Relaxed structures from a DFT study of interstitial W in GeSi3 (P-4m2)

They can include metastable forms and reference structures, such as a clean host or a free molecule. Learned potentials proposed many of the starting structures, and made any amorphous part.

A periodic cell (Ge12Si36W), relaxed in r2SCAN:
49
Lattice="-3.8855 -7.7711 -5.4926 3.8855 -7.7711 5.4926 -7.7711 3.8855 5.4926" pbc="T T T"
Si -1.941 -9.718 -2.734
Si -5.857 -5.833 -2.727
Si -1.933 -5.82 -2.726
Si -1.937 -11.659 -1.411
Si -5.833 -7.783 -1.395
Si -1.945 -7.772 -1.419
Si -5.818 -3.872 -1.423
Si -1.946 -3.872 -1.413
Ge -3.882 -11.649 -0.001
Ge -0.021 -11.601 0.02
Ge -3.877 -7.777 0.001
Ge -0.009 -7.762 0.004
Ge -7.731 -3.935 0.003
Ge -3.879 -3.875 -0.007
Ge -0.009 -3.882 0.006
Ge -0.031 -0.051 0.03
Si -0.053 -13.601 1.422
Si -3.879 -9.713 1.403
Si 0.008 -9.692 1.415
Si -7.794 -5.843 1.41
Si -3.88 -5.827 1.386
Si -0.001 -5.821 1.396
Si 0.008 -1.96 1.424
Si -7.728 -1.937 1.413
Si -3.876 -1.938 1.385
Si -5.807 -9.742 2.741
Si -1.938 -9.712 2.736
Si -5.831 -5.813 2.722
Si -1.941 -5.824 2.745
Si 1.943 -5.825 2.749
Si -1.95 -1.948 2.75
Si 1.934 -9.704 2.758
Si -5.797 -1.948 2.761
Si -5.823 -11.722 4.065
Si -1.927 -7.774 4.058
Si 1.95 -7.765 4.078
Si -5.81 -7.723 4.061
Si -5.835 -3.9 4.099
Si -1.948 -3.889 4.092
Si -5.837 0.002 4.098
W -5.823 -9.711 5.501
Ge 0.007 -7.762 5.487
Ge -3.828 -7.731 5.495
Ge -3.887 -3.884 5.505
Ge -3.897 -0.007 5.508
Si -3.911 -5.821 6.904
Si -0.015 -5.821 6.88
Si -3.888 -1.945 6.905
Si -1.962 -5.855 8.225

A periodic cell (Ge12Si36W, charge -1, atomic moments summing to 0.4 μB), relaxed in r2SCAN:
49
Lattice="-3.8855 -7.7711 -5.4926 3.8855 -7.7711 5.4926 -7.7711 3.8855 5.4926" pbc="T T T"
Ge -3.87 -7.764 -5.468
Si -1.932 -9.711 -2.716
Si -5.81 -5.823 -2.731
Si -1.925 -11.66 -1.402
Si -5.793 -7.777 -1.42
Si -1.92 -7.767 -1.399
Si -5.81 -3.891 -1.381
Si -1.905 -3.89 -1.394
Ge -3.858 -11.646 0.017
Ge -3.862 -7.769 0.018
Ge -0.012 -7.815 0.033
Ge -7.683 -7.739 0.028
Ge -7.748 -3.886 0.045
Ge -3.853 -3.884 0.02
Ge 0.015 -3.85 0.035
Si 0.02 -13.592 1.415
Si -3.845 -9.707 1.411
Si 0.033 -9.723 1.438
Si -7.766 -5.83 1.44
Si -3.885 -5.828 1.408
Si -0.056 -5.841 1.431
Si -7.732 -1.944 1.44
Si -3.869 -1.943 1.426
Si 0.033 -1.936 1.422
Si -1.915 -1.945 2.749
Si -5.768 -9.711 2.787
Si -1.918 -9.719 2.775
Si -5.821 -5.861 2.77
Si -1.948 -5.837 2.779
Si -5.781 -1.965 2.786
Si -9.685 -1.942 2.763
Si -5.808 -11.653 4.123
Si -5.802 -7.777 4.117
Si -1.926 -7.776 4.121
Si 1.962 -7.752 4.087
Si -5.819 -3.945 4.058
Si -1.916 -3.877 4.088
Si -5.75 0.054 4.058
Ge -7.752 -7.768 5.512
Ge -3.871 -7.771 5.538
Ge 0.03 -7.775 5.516
Ge -3.827 -3.918 5.513
W -5.803 -1.935 5.52
Si -3.88 -5.829 6.924
Si 0.009 -5.829 6.908
Si -3.802 -1.942 6.926
Si -5.8 -1.934 8.244
Si -5.802 -5.822 8.273
Si -1.933 -5.803 8.261

A periodic cell (Ge12Si36W, charge -1, atomic moments summing to 0.4 μB), relaxed in r2SCAN:
49
Lattice="-3.8855 -7.7711 -5.4926 3.8855 -7.7711 5.4926 -7.7711 3.8855 5.4926" pbc="T T T"
Si -1.969 -9.689 -2.734
Si -5.857 -5.805 -2.704
Si -1.938 -5.796 -2.699
Si -1.971 -11.639 -1.421
Si -5.884 -7.757 -1.388
Si -1.984 -7.751 -1.386
Si -5.873 -3.862 -1.384
Si -1.981 -3.867 -1.38
Ge -3.91 -11.627 -0.002
Ge -0.036 -11.635 0
Ge -0.028 -7.755 0.01
Ge -3.933 -7.748 0.021
Ge -7.835 -3.88 0.006
Ge -3.923 -3.853 0.039
Ge -0.019 -15.392 0.098
Ge -0.044 -3.974 0.144
Si -3.934 -9.695 1.417
Si -0.067 -9.701 1.411
Si -7.818 -5.82 1.4
Si -3.922 -5.807 1.421
Si -7.813 -1.947 1.406
Si -3.946 -1.913 1.433
Si -0.048 -1.886 1.432
Si -0.007 -13.506 1.483
Si -0.03 -5.881 1.493
Si -5.894 -9.697 2.748
Si 1.864 -9.703 2.732
Si -1.996 -9.698 2.774
Si -5.875 -5.818 2.762
Si -1.99 -5.822 2.793
Si 1.943 -5.825 2.781
Si -5.893 -1.929 2.761
Si -1.99 -1.919 2.752
Si -5.876 -11.631 4.052
Si -5.863 -7.763 4.094
Si -1.983 -7.771 4.124
Si 1.933 -7.762 4.096
Si -5.867 -3.873 4.091
Si -1.985 -3.854 4.096
Si -5.913 0.015 4.057
W -7.798 1.942 4.12
Ge -3.924 -7.777 5.521
Ge -0.014 -7.76 5.516
Ge -3.926 -3.865 5.515
Ge -3.973 0.018 5.487
Si -3.935 -5.822 6.885
Si -0.004 -5.795 6.885
Si -3.939 -1.917 6.89
Si -1.916 -5.814 8.187

A periodic cell (Ge24Si72W, charge +2, atomic moments summing to 1.3 μB), relaxed in r2SCAN:
97
Lattice="7.7711 0 -10.9852 3.8855 11.6566 -5.4926 7.7711 3.8855 10.9852" pbc="T T T"
Si 9.712 9.714 -13.728
Si 9.719 7.784 -12.364
Si 13.605 11.625 -12.377
Si 9.73 11.656 -12.385
Ge 11.666 7.77 -10.979
Ge 11.668 11.649 -10.985
Si 7.787 5.842 -9.551
Si 11.659 5.85 -9.553
Si 7.802 9.72 -9.596
Si 11.673 9.715 -9.573
Si 15.544 13.598 -9.586
Si 7.738 1.916 -9.528
Si 9.726 1.928 -8.185
Si 5.826 5.822 -8.236
Si 9.724 5.832 -8.221
Si 9.727 9.705 -8.24
Si 13.615 9.701 -8.238
Si 13.607 13.59 -8.246
Si 5.833 3.897 -6.876
Si 9.721 3.899 -6.888
Si 5.839 7.758 -6.873
Si 9.722 7.78 -6.884
Si 13.607 7.765 -6.888
Si 5.81 11.578 -6.923
Si 9.734 11.665 -6.914
Si 13.599 11.65 -6.904
Ge 7.78 3.886 -5.493
Ge 11.664 3.879 -5.494
Ge 7.784 7.768 -5.489
Ge 11.666 7.77 -5.494
Ge 7.814 11.612 -5.494
Ge 11.667 11.649 -5.493
Ge 15.54 11.657 -5.504
Ge 19.371 15.475 -5.493
Si 3.905 1.944 -4.083
Si 7.789 1.943 -4.101
Si 3.903 5.822 -4.091
Si 7.785 5.829 -4.083
Si 11.658 5.829 -4.1
Si 3.9 9.687 -4.057
Si 7.767 9.699 -4.061
Si 11.657 9.714 -4.091
Si 15.525 9.712 -4.106
Si 11.686 13.599 -4.104
Si 15.553 13.593 -4.092
Si 1.956 1.938 -2.756
Si 5.85 1.936 -2.765
Si 5.842 5.827 -2.751
Si 13.596 5.817 -2.765
Si 13.6 9.711 -2.751
Si 17.475 9.776 -2.79
Si 9.728 5.821 -2.749
Si 5.835 9.691 -2.728
Si 9.726 9.706 -2.746
Si 9.779 13.588 -2.725
Si 13.619 13.591 -2.746
Si 5.867 3.875 -1.435
Si 9.72 3.879 -1.413
Si 13.578 3.884 -1.431
Si 1.981 3.969 -1.434
Si 5.837 7.756 -1.387
Si 9.719 7.766 -1.41
Si 13.59 7.754 -1.427
Si 9.714 11.641 -1.394
Si 13.601 11.651 -1.404
W 1.943 1.943 -0.008
Ge 3.954 3.941 -0.009
Ge 7.786 3.886 -0.001
Ge 11.655 3.874 -0.003
Ge 7.785 7.769 0
Ge 11.662 7.773 -0.005
Ge 15.513 7.814 -0.012
Ge 7.776 11.65 0.004
Ge 11.666 11.645 -0.003
Ge 15.537 11.648 -0.002
Si 7.774 5.831 1.398
Si 11.643 5.828 1.383
Si 7.782 9.71 1.406
Si 11.663 9.713 1.404
Si 11.647 13.6 1.392
Si 3.935 1.969 1.457
Si 5.844 5.826 2.748
Si 9.711 5.822 2.741
Si 9.721 9.705 2.746
Si 13.611 13.54 2.702
Si 9.715 13.584 2.738
Si 13.554 5.844 2.762
Si 5.834 3.895 4.097
Si 9.72 3.885 4.082
Si 9.718 7.764 4.087
Si 9.713 11.65 4.088
Ge 7.789 3.881 5.49
Ge 11.656 3.892 5.481
Ge 7.783 7.761 5.49
Ge 11.648 7.764 5.493
Ge 11.649 11.652 5.488
Si 7.77 5.826 6.904

A periodic cell (Ge24Si72W, charge +1, atomic moments summing to 0.6 μB), relaxed in r2SCAN:
97
Lattice="7.7711 0 -10.9852 3.8855 11.6566 -5.4926 7.7711 3.8855 10.9852" pbc="T T T"
W 11.641 11.669 -13.725
Si 9.731 7.752 -12.37
Si 9.676 11.603 -12.289
Si 13.631 11.626 -12.315
Ge 11.661 7.742 -10.97
Ge 11.653 11.641 -10.874
Si 7.803 2.043 -9.673
Si 11.659 5.812 -9.562
Si 7.768 5.859 -9.56
Si 7.783 9.717 -9.589
Si 11.659 9.665 -9.552
Si 15.542 13.624 -9.57
Si 5.862 1.941 -8.258
Si 9.706 1.955 -8.252
Si 5.827 5.812 -8.231
Si 9.713 5.82 -8.229
Si 5.837 9.714 -8.249
Si 9.712 9.698 -8.232
Si 13.606 9.698 -8.227
Si 13.604 13.595 -8.229
Si 5.846 3.867 -6.886
Si 9.7 3.878 -6.886
Si 5.852 7.772 -6.907
Si 9.711 7.763 -6.881
Si 13.604 7.76 -6.883
Si 5.855 11.646 -6.887
Si 9.722 11.652 -6.899
Si 13.599 11.65 -6.892
Ge 7.773 3.892 -5.478
Ge 11.652 3.888 -5.499
Ge 7.771 7.765 -5.48
Ge 11.659 7.769 -5.489
Ge 7.789 11.645 -5.493
Ge 11.657 11.655 -5.495
Ge 15.54 11.65 -5.489
Si 3.882 1.975 -4.073
Si 7.772 1.973 -4.064
Si 3.892 5.83 -4.085
Si 7.768 5.832 -4.07
Si 11.652 5.829 -4.09
Si 3.896 9.649 -4.095
Si 7.781 9.718 -4.089
Si 11.654 9.717 -4.092
Si 15.547 9.709 -4.087
Si 11.653 13.6 -4.093
Si 15.536 13.602 -4.095
Si 13.595 5.818 -2.752
Si 13.598 9.717 -2.757
Si 13.596 13.59 -2.75
Si 1.937 1.93 -2.737
Si 5.824 1.942 -2.737
Si 1.947 5.826 -2.75
Si 5.824 5.821 -2.736
Si 9.717 5.821 -2.741
Si 5.86 9.67 -2.735
Si 9.721 9.703 -2.743
Si 9.715 13.593 -2.746
Si 17.453 13.561 -2.727
Si 1.961 3.879 -1.409
Si 5.825 3.881 -1.388
Si 9.708 3.885 -1.397
Si 13.581 3.881 -1.399
Si 5.823 7.754 -1.381
Si 9.716 7.764 -1.396
Si 13.571 7.77 -1.424
Si 9.733 11.652 -1.41
Si 13.601 11.653 -1.401
Ge 15.53 7.868 -0.062
Ge 3.886 3.872 0.014
Ge 7.77 3.885 0.005
Ge 11.649 3.879 -0.001
Ge 7.774 7.762 0.001
Ge 11.658 7.762 0.01
Ge 11.666 11.649 0.007
Ge 7.819 11.665 0.028
Ge 15.544 11.665 -0.009
Si 3.885 1.922 1.404
Si 7.778 5.829 1.408
Si 11.675 5.81 1.409
Si 7.767 9.701 1.407
Si 11.662 9.709 1.409
Si 11.661 13.598 1.405
Si 9.724 5.827 2.744
Si 9.715 9.706 2.742
Si 9.72 13.596 2.746
Si 5.838 5.819 2.753
Si 5.824 3.879 4.092
Si 9.689 3.884 4.074
Si 9.713 7.769 4.09
Si 9.695 11.655 4.079
Ge 11.657 11.634 5.449
Ge 7.761 3.879 5.497
Ge 11.597 3.917 5.514
Ge 7.776 7.761 5.498
Ge 11.657 7.777 5.482
Si 7.772 5.823 6.902
Ge 7.775 3.917 10.937

A periodic cell (Ge24Si72W, charge +3, atomic moments summing to 1.9 μB), relaxed in r2SCAN:
97
Lattice="7.7711 0 -10.9852 3.8855 11.6566 -5.4926 7.7711 3.8855 10.9852" pbc="T T T"
Si 9.724 7.783 -12.365
Si 9.726 11.636 -12.372
Si 13.608 11.633 -12.386
Ge 11.672 7.771 -10.981
Ge 11.668 11.655 -10.98
Si 7.786 5.851 -9.553
Si 7.799 9.72 -9.591
Si 11.673 9.711 -9.578
Si 15.544 13.597 -9.581
Si 7.705 1.942 -9.539
Si 11.659 5.852 -9.549
Si 9.725 1.942 -8.203
Si 9.722 5.843 -8.223
Si 9.727 9.71 -8.24
Si 13.611 9.711 -8.236
Si 13.613 13.597 -8.233
Si 5.843 3.903 -6.884
Si 9.722 3.906 -6.895
Si 5.835 7.754 -6.872
Si 9.726 7.782 -6.885
Si 13.604 7.771 -6.896
Si 5.835 11.584 -6.935
Si 9.75 11.667 -6.922
Si 13.607 11.652 -6.901
Ge 7.782 3.88 -5.488
Ge 11.662 3.879 -5.487
Ge 7.784 7.769 -5.491
Ge 11.669 7.772 -5.493
Ge 7.835 11.603 -5.488
Ge 11.673 11.647 -5.492
Ge 15.544 11.657 -5.496
Ge 19.372 15.487 -5.492
Si 3.914 1.946 -4.087
Si 7.8 1.938 -4.094
Si 3.914 5.822 -4.101
Si 7.787 5.825 -4.089
Si 11.645 5.829 -4.103
Si 3.9 9.688 -4.058
Si 7.772 9.687 -4.057
Si 11.662 9.709 -4.093
Si 15.528 9.705 -4.103
Si 11.679 13.598 -4.117
Si 15.542 13.592 -4.093
Si 5.854 1.943 -2.764
Si 13.587 5.826 -2.767
Si 17.49 9.781 -2.796
Si 5.843 5.833 -2.75
Si 9.721 5.829 -2.744
Si 5.836 9.696 -2.728
Si 9.732 9.707 -2.743
Si 13.601 9.721 -2.749
Si 9.797 13.598 -2.696
Si 13.605 13.599 -2.746
Si 17.477 13.597 -2.748
Si 5.866 3.875 -1.431
Si 9.72 3.885 -1.412
Si 13.574 3.893 -1.432
Si 1.952 3.958 -1.441
Si 5.844 7.757 -1.39
Si 9.716 7.767 -1.404
Si 13.574 7.761 -1.433
Si 9.712 11.636 -1.391
Si 13.6 11.659 -1.407
W 1.948 1.942 -0.001
Ge 3.953 3.94 0.003
Ge 7.788 3.895 0.001
Ge 11.654 3.876 0.001
Ge 7.785 7.772 0.006
Ge 11.655 7.776 0.001
Ge 15.487 7.824 -0.002
Ge 7.777 11.659 0.009
Ge 11.668 11.655 0
Ge 15.537 11.655 -0.005
Si 3.968 1.946 1.446
Si 7.782 5.831 1.399
Si 11.646 5.826 1.381
Si 7.773 9.711 1.401
Si 11.654 9.715 1.401
Si 11.641 13.603 1.394
Si 5.85 5.834 2.748
Si 9.718 5.829 2.747
Si 9.714 9.714 2.741
Si 13.592 9.715 2.741
Si 13.605 13.529 2.7
Si 9.714 13.59 2.747
Si 13.534 5.826 2.794
Si 5.826 3.907 4.099
Si 9.719 3.887 4.081
Si 9.718 7.771 4.081
Si 9.71 11.649 4.087
Ge 7.784 3.883 5.488
Ge 11.651 3.891 5.49
Ge 7.78 7.767 5.485
Ge 11.652 7.767 5.485
Ge 11.647 11.658 5.486
Si 7.754 5.827 6.891
Si 9.716 5.825 8.202

A periodic cell (Ge24Si72W), relaxed in r2SCAN:
97
Lattice="7.7711 0 -10.9852 3.8855 11.6566 -5.4926 7.7711 3.8855 10.9852" pbc="T T T"
W 11.659 11.655 -13.73
Si 9.735 7.772 -12.388
Si 9.666 11.65 -12.326
Si 13.653 11.659 -12.323
Ge 11.66 7.749 -10.975
Ge 7.786 7.764 -10.995
Ge 11.661 11.654 -10.905
Si 7.772 1.994 -9.643
Si 7.775 5.837 -9.572
Si 11.66 5.814 -9.571
Si 7.782 9.691 -9.579
Si 11.661 9.681 -9.574
Si 15.54 13.611 -9.579
Si 9.728 1.951 -8.234
Si 5.834 5.821 -8.233
Si 9.717 5.822 -8.231
Si 5.839 9.711 -8.24
Si 9.72 9.704 -8.233
Si 13.601 9.705 -8.231
Si 5.848 3.876 -6.893
Si 9.702 3.88 -6.89
Si 5.848 7.77 -6.901
Si 9.718 7.764 -6.891
Si 13.605 7.765 -6.888
Si 5.862 11.654 -6.899
Si 9.727 11.653 -6.901
Si 13.601 11.653 -6.896
Ge 3.898 3.89 -5.499
Ge 7.774 3.897 -5.484
Ge 11.651 3.889 -5.498
Ge 7.78 7.773 -5.484
Ge 11.66 7.771 -5.491
Ge 7.792 11.651 -5.496
Ge 11.662 11.656 -5.493
Ge 15.539 11.657 -5.487
Si 3.895 9.664 -4.151
Si 3.894 1.96 -4.084
Si 7.772 1.968 -4.079
Si 3.891 5.817 -4.079
Si 7.772 5.833 -4.079
Si 11.657 5.828 -4.093
Si 7.771 9.721 -4.091
Si 11.661 9.713 -4.092
Si 15.548 9.71 -4.087
Si 11.662 13.596 -4.09
Si 15.551 13.608 -4.094
Si 13.598 5.826 -2.75
Si 9.717 9.707 -2.752
Si 13.608 13.593 -2.753
Si 1.95 1.938 -2.747
Si 5.833 1.946 -2.739
Si 9.715 1.943 -2.742
Si 1.95 5.829 -2.744
Si 5.831 5.829 -2.736
Si 9.719 5.827 -2.745
Si 5.841 9.702 -2.746
Si 13.602 9.715 -2.749
Si 17.48 13.587 -2.746
Si 1.964 3.881 -1.411
Si 5.831 3.885 -1.396
Si 9.708 3.885 -1.403
Si 13.577 3.884 -1.41
Si 5.815 7.774 -1.399
Si 9.712 7.769 -1.404
Si 13.585 7.769 -1.411
Si 9.733 11.653 -1.418
Si 13.608 11.656 -1.403
Ge 3.892 3.876 0.009
Ge 7.772 3.884 0.005
Ge 11.647 3.884 -0.004
Ge 7.765 7.762 -0.007
Ge 11.652 7.763 0.005
Ge 15.548 7.812 -0.032
Ge 7.822 11.649 0.032
Ge 11.665 11.654 0.003
Si 3.883 1.925 1.401
Si 7.772 5.825 1.404
Si 11.662 5.813 1.402
Si 7.772 9.688 1.413
Si 11.664 9.708 1.404
Si 11.664 13.598 1.405
Si 5.831 1.942 2.739
Si 9.717 5.829 2.742
Si 13.592 5.836 2.743
Si 9.719 9.708 2.746
Si 9.715 13.6 2.742
Si 5.834 5.824 2.752
Si 5.827 3.88 4.089
Si 9.706 3.882 4.076
Si 9.721 7.768 4.092
Si 9.7 11.655 4.082
Ge 7.77 3.881 5.49
Ge 11.617 3.885 5.526
Ge 7.779 7.765 5.497
Ge 11.659 11.615 5.463
Si 7.775 5.821 6.898
Ge 7.775 3.885 10.909

A periodic cell (Ge12Si36W, charge +2, atomic moments summing to 1.2 μB), relaxed in r2SCAN:
49
Lattice="-3.8855 -7.7711 -5.4926 3.8855 -7.7711 5.4926 -7.7711 3.8855 5.4926" pbc="T T T"
Ge -3.861 -7.784 -5.459
Si -1.963 -9.717 -2.739
Si -5.864 -5.82 -2.715
Si -1.974 -5.826 -2.735
Si -2.011 -11.655 -1.396
Si -5.868 -7.768 -1.387
Si -2.015 -7.777 -1.401
Si -5.842 -3.883 -1.36
Si -2.009 -3.888 -1.393
Ge -0.039 -11.743 -0.051
Ge -0.041 -7.802 -0.055
Ge -3.914 -11.648 0.034
Ge -3.932 -7.766 0.013
Ge -7.798 -3.89 0.023
Ge -3.909 -3.894 0.037
Si -0.044 -13.61 1.44
Si -0.045 -9.806 1.358
Si -3.91 -9.696 1.402
Si -7.794 -5.83 1.414
Si -3.907 -5.844 1.414
Si -0.015 -5.756 1.355
Si -7.797 -1.96 1.426
Si -3.912 -1.98 1.44
Si -0.036 -1.955 1.442
Si 1.916 -9.733 2.745
W -0.031 -7.775 2.746
Si -5.848 -9.719 2.755
Si -1.993 -9.73 2.782
Si -5.854 -5.818 2.756
Si -1.974 -5.807 2.772
Si -5.859 -1.947 2.766
Si -1.972 -1.941 2.773
Si -5.834 -11.652 4.097
Si -5.853 -7.765 4.068
Si -5.836 -3.886 4.101
Si -1.954 -3.882 4.123
Si -5.83 -0.006 4.091
Si -2.011 -7.769 4.202
Si 1.936 -7.75 4.173
Ge -7.804 0.067 5.437
Ge -3.907 -3.885 5.502
Ge -3.914 0.002 5.518
Ge -3.984 -7.764 5.558
Ge -0.023 -7.769 5.624
Si -3.908 -5.795 6.917
Si -0.033 -5.789 6.935
Si -3.893 -1.952 6.887
Si -5.828 -1.924 8.235
Si -1.974 -5.822 8.266

A periodic cell (Ge12Si36W, charge +2, atomic moments summing to 1.2 μB), relaxed in r2SCAN:
49
Lattice="-3.8855 -7.7711 -5.4926 3.8855 -7.7711 5.4926 -7.7711 3.8855 5.4926" pbc="T T T"
Si -5.844 -5.83 -2.777
Si -1.94 -9.714 -2.713
Si -1.962 -5.821 -2.741
Si -1.939 -11.666 -1.41
Si -5.822 -7.771 -1.44
Si -1.952 -7.759 -1.403
Si -5.823 -3.894 -1.42
Si -1.939 -3.884 -1.407
Ge -3.892 -11.638 -0.011
Ge -0.01 -11.65 0.005
Ge -3.899 -7.784 0.001
Ge -0.036 -7.759 0.035
Ge -7.754 -3.857 -0.021
Ge -3.886 -3.908 -0.015
Ge -0.003 -3.908 0
Ge -7.783 -7.626 0.071
Si -3.878 -1.933 1.32
Si -0.002 -13.592 1.392
Si -3.875 -9.715 1.395
Si -0.004 -9.714 1.4
Si -3.887 -5.835 1.377
Si -0.008 -5.82 1.413
Si -7.813 -1.917 1.388
Si 0.074 -1.935 1.351
Si -7.752 -5.713 1.476
Si -1.893 -1.949 2.632
Si -5.802 -9.707 2.739
Si -1.94 -9.721 2.743
Si -1.965 -5.835 2.728
Si -5.859 -1.971 2.705
Si 1.92 -9.708 2.761
Si -5.786 -5.84 2.754
Si -5.823 -11.647 4.083
Si -5.843 -7.776 4.093
Si -1.947 -7.775 4.074
Si 1.948 -7.764 4.077
Si -5.884 -3.92 4.095
Si -1.938 -3.892 4.057
W -3.883 -1.938 4.118
Si -5.833 0.035 4.087
Ge -7.77 -11.632 5.475
Ge -3.881 -7.752 5.467
Ge -0.003 -7.738 5.467
Ge -3.924 -3.995 5.558
Si -0.003 -5.817 6.861
Si -3.877 -1.899 6.909
Si -3.875 -5.903 6.973
Si -1.897 -5.813 8.238
Si -5.832 -1.941 8.225

A periodic cell (Ge12Si36W), relaxed in r2SCAN:
49
Lattice="-3.8855 -7.7711 -5.4926 3.8855 -7.7711 5.4926 -7.7711 3.8855 5.4926" pbc="T T T"
Si -5.768 -5.85 -2.72
Si -1.952 -5.874 -2.748
Si -1.92 -11.69 -1.403
Si -5.816 -7.798 -1.395
Si -1.924 -7.808 -1.403
Si -5.83 -3.918 -1.399
Si -1.942 -3.935 -1.449
Ge -3.854 -11.674 0.006
Ge -3.86 -7.787 0.003
Ge -7.759 -3.904 0.036
Ge -0.022 -3.908 0.001
Ge -0.012 -0.042 0.004
Ge -3.878 -4 0.1
Si 0.016 -13.649 1.391
Si 0.002 -9.754 1.377
Si -3.905 -9.731 1.408
Si -7.756 -5.854 1.414
Si 0.008 -5.846 1.39
Si -7.774 -1.968 1.427
Si 0.008 -1.976 1.404
Si -3.895 -1.926 1.437
Si -3.853 -5.913 1.479
Si -1.957 -9.749 2.723
Si 1.935 -5.847 2.737
Si -5.831 -9.739 2.772
Si -9.702 -5.865 2.759
Si -5.823 -5.855 2.779
Si -1.881 -5.854 2.773
Si -5.832 -1.963 2.756
Si -1.921 -1.966 2.756
Si 1.954 -7.778 4.045
Si -5.82 -11.678 4.112
W 0.014 -9.743 4.118
Si -5.807 -7.807 4.108
Si -1.919 -7.783 4.096
Si -5.818 -3.899 4.092
Si -1.912 -3.905 4.091
Si -5.828 -0.033 4.104
Ge -7.748 -7.823 5.504
Ge -3.855 -7.811 5.516
Ge -7.754 -3.907 5.508
Ge -3.866 -3.895 5.493
Ge -3.875 -0.02 5.505
Ge 0.029 -7.671 5.582
Si -3.833 -5.845 6.88
Si -3.876 -1.962 6.905
Si 0.042 -5.777 6.97
Si -5.763 -5.854 8.196
Si -1.921 -5.854 8.28

A periodic cell (Ge24Si72W, charge +1, atomic moments summing to 0.7 μB), relaxed in r2SCAN:
97
Lattice="7.7711 0 -10.9852 3.8855 11.6566 -5.4926 7.7711 3.8855 10.9852" pbc="T T T"
Si 9.715 9.722 -13.722
Si 9.71 7.796 -12.357
Si 13.603 11.631 -12.384
Si 9.728 11.668 -12.385
Ge 11.662 7.762 -10.976
Ge 11.668 11.644 -10.988
Si 7.782 5.822 -9.554
Si 11.65 5.828 -9.561
Si 7.789 9.721 -9.587
Si 11.668 9.71 -9.572
Si 15.543 13.596 -9.585
Si 7.725 1.892 -9.526
Si 9.72 1.926 -8.202
Si 5.825 5.831 -8.235
Si 9.718 5.821 -8.221
Si 9.722 9.704 -8.239
Si 13.611 9.7 -8.237
Si 13.601 13.591 -8.247
Si 5.821 3.906 -6.871
Si 9.716 3.886 -6.891
Si 5.836 7.773 -6.88
Si 9.717 7.773 -6.884
Si 13.603 7.765 -6.888
Si 5.845 11.604 -6.872
Si 9.738 11.657 -6.91
Si 13.6 11.651 -6.903
Ge 7.777 3.88 -5.493
Ge 11.657 3.88 -5.494
Ge 7.777 7.759 -5.486
Ge 11.662 7.769 -5.491
Ge 7.841 11.577 -5.475
Ge 11.667 11.652 -5.495
Ge 15.541 11.656 -5.503
Ge 19.367 15.47 -5.469
Si 3.896 1.937 -4.073
Si 7.779 1.937 -4.099
Si 3.895 5.823 -4.086
Si 7.778 5.82 -4.079
Si 11.659 5.828 -4.093
Si 3.899 9.679 -4.05
Si 7.773 9.679 -4.051
Si 11.657 9.715 -4.089
Si 15.529 9.713 -4.101
Si 11.679 13.597 -4.093
Si 15.556 13.595 -4.089
Si 5.843 1.927 -2.759
Si 1.951 1.963 -2.75
Si 13.6 5.815 -2.758
Si 17.476 9.786 -2.777
Si 5.835 5.817 -2.742
Si 9.724 5.821 -2.747
Si 5.836 9.687 -2.725
Si 9.727 9.705 -2.738
Si 13.599 9.705 -2.75
Si 9.759 13.608 -2.727
Si 13.619 13.588 -2.744
Si 1.97 3.967 -1.469
Si 5.847 3.864 -1.421
Si 9.716 3.88 -1.41
Si 13.586 3.882 -1.42
Si 5.834 7.753 -1.384
Si 9.723 7.766 -1.402
Si 13.6 7.753 -1.418
Si 13.602 11.646 -1.402
Si 9.714 11.652 -1.397
W 1.934 1.95 0.005
Ge 3.918 3.913 -0.013
Ge 7.779 3.879 -0.001
Ge 11.655 3.877 -0.003
Ge 7.784 7.765 0.004
Ge 11.667 7.768 -0.001
Ge 15.534 7.793 -0.017
Ge 7.773 11.648 0
Ge 15.532 11.643 0.012
Ge 11.663 11.652 -0.002
Si 3.936 1.901 1.441
Si 7.768 5.825 1.402
Si 11.644 5.828 1.392
Si 7.78 9.71 1.409
Si 11.661 9.713 1.404
Si 11.649 13.603 1.398
Si 5.833 5.825 2.747
Si 9.706 5.818 2.743
Si 9.721 9.702 2.749
Si 9.713 13.587 2.741
Si 13.601 13.585 2.726
Si 13.559 5.856 2.765
Si 5.835 3.902 4.106
Si 9.717 3.882 4.088
Si 9.715 7.762 4.093
Si 9.715 11.651 4.091
Ge 7.786 3.887 5.499
Ge 11.658 3.89 5.483
Ge 7.777 7.76 5.494
Ge 11.644 7.758 5.506
Ge 11.654 11.65 5.491
Si 7.775 5.83 6.913

A periodic cell (Ge12Si36W, charge +3, net moment 3 μB), relaxed in HSE06:
49
Lattice="-3.8855 -7.7711 -5.4926 3.8855 -7.7711 5.4926 -7.7711 3.8855 5.4926" pbc="T T T"
Si -1.948 -9.715 -2.736
Si -5.898 -5.835 -2.687
Si -1.931 -5.829 -2.708
Si -1.967 -11.666 -1.424
Si -5.822 -7.796 -1.389
Si -1.949 -7.792 -1.401
Si -5.803 -3.854 -1.418
Si -1.952 -3.864 -1.406
Ge -0.045 -11.601 -0.002
Ge -7.757 -7.774 0.008
Ge -3.89 -7.764 0.003
Ge -0.011 -7.756 -0.002
Ge -7.729 -3.933 -0.002
Ge -3.887 -3.892 0.006
Ge -0.017 -3.891 0.001
Ge -0.067 -0.041 0.019
Si -3.86 -9.711 1.389
Si 0.015 -9.683 1.413
Si -7.797 -5.853 1.421
Si -3.857 -5.833 1.388
Si -0.016 -5.825 1.396
Si 0.002 -1.968 1.426
Si -3.859 -1.948 1.384
Si -0.076 -13.588 1.457
Si -7.691 -1.943 1.453
Si -5.816 -9.738 2.697
Si -1.936 -9.712 2.73
Si -5.815 -5.757 2.69
Si -1.941 -5.819 2.75
Si 1.924 -5.82 2.733
Si 1.938 -9.706 2.759
Si -5.743 -1.953 2.793
Si -1.944 -1.947 2.753
Si -5.843 -11.736 4.042
Si -5.811 -7.7 4.041
Si -1.907 -7.779 4.053
Si 1.912 -7.746 4.066
Si -5.828 -3.896 4.134
Si -1.936 -3.884 4.085
Si -5.834 -0.008 4.133
W -5.835 -9.713 5.478
Ge -0.004 -7.774 5.503
Ge -3.814 -7.737 5.497
Ge -3.858 -3.882 5.498
Ge -0.007 -3.877 5.491
Si -3.911 -5.808 6.912
Si 0.005 -5.817 6.865
Si -3.91 -1.943 6.902
Si -1.941 -5.912 8.197
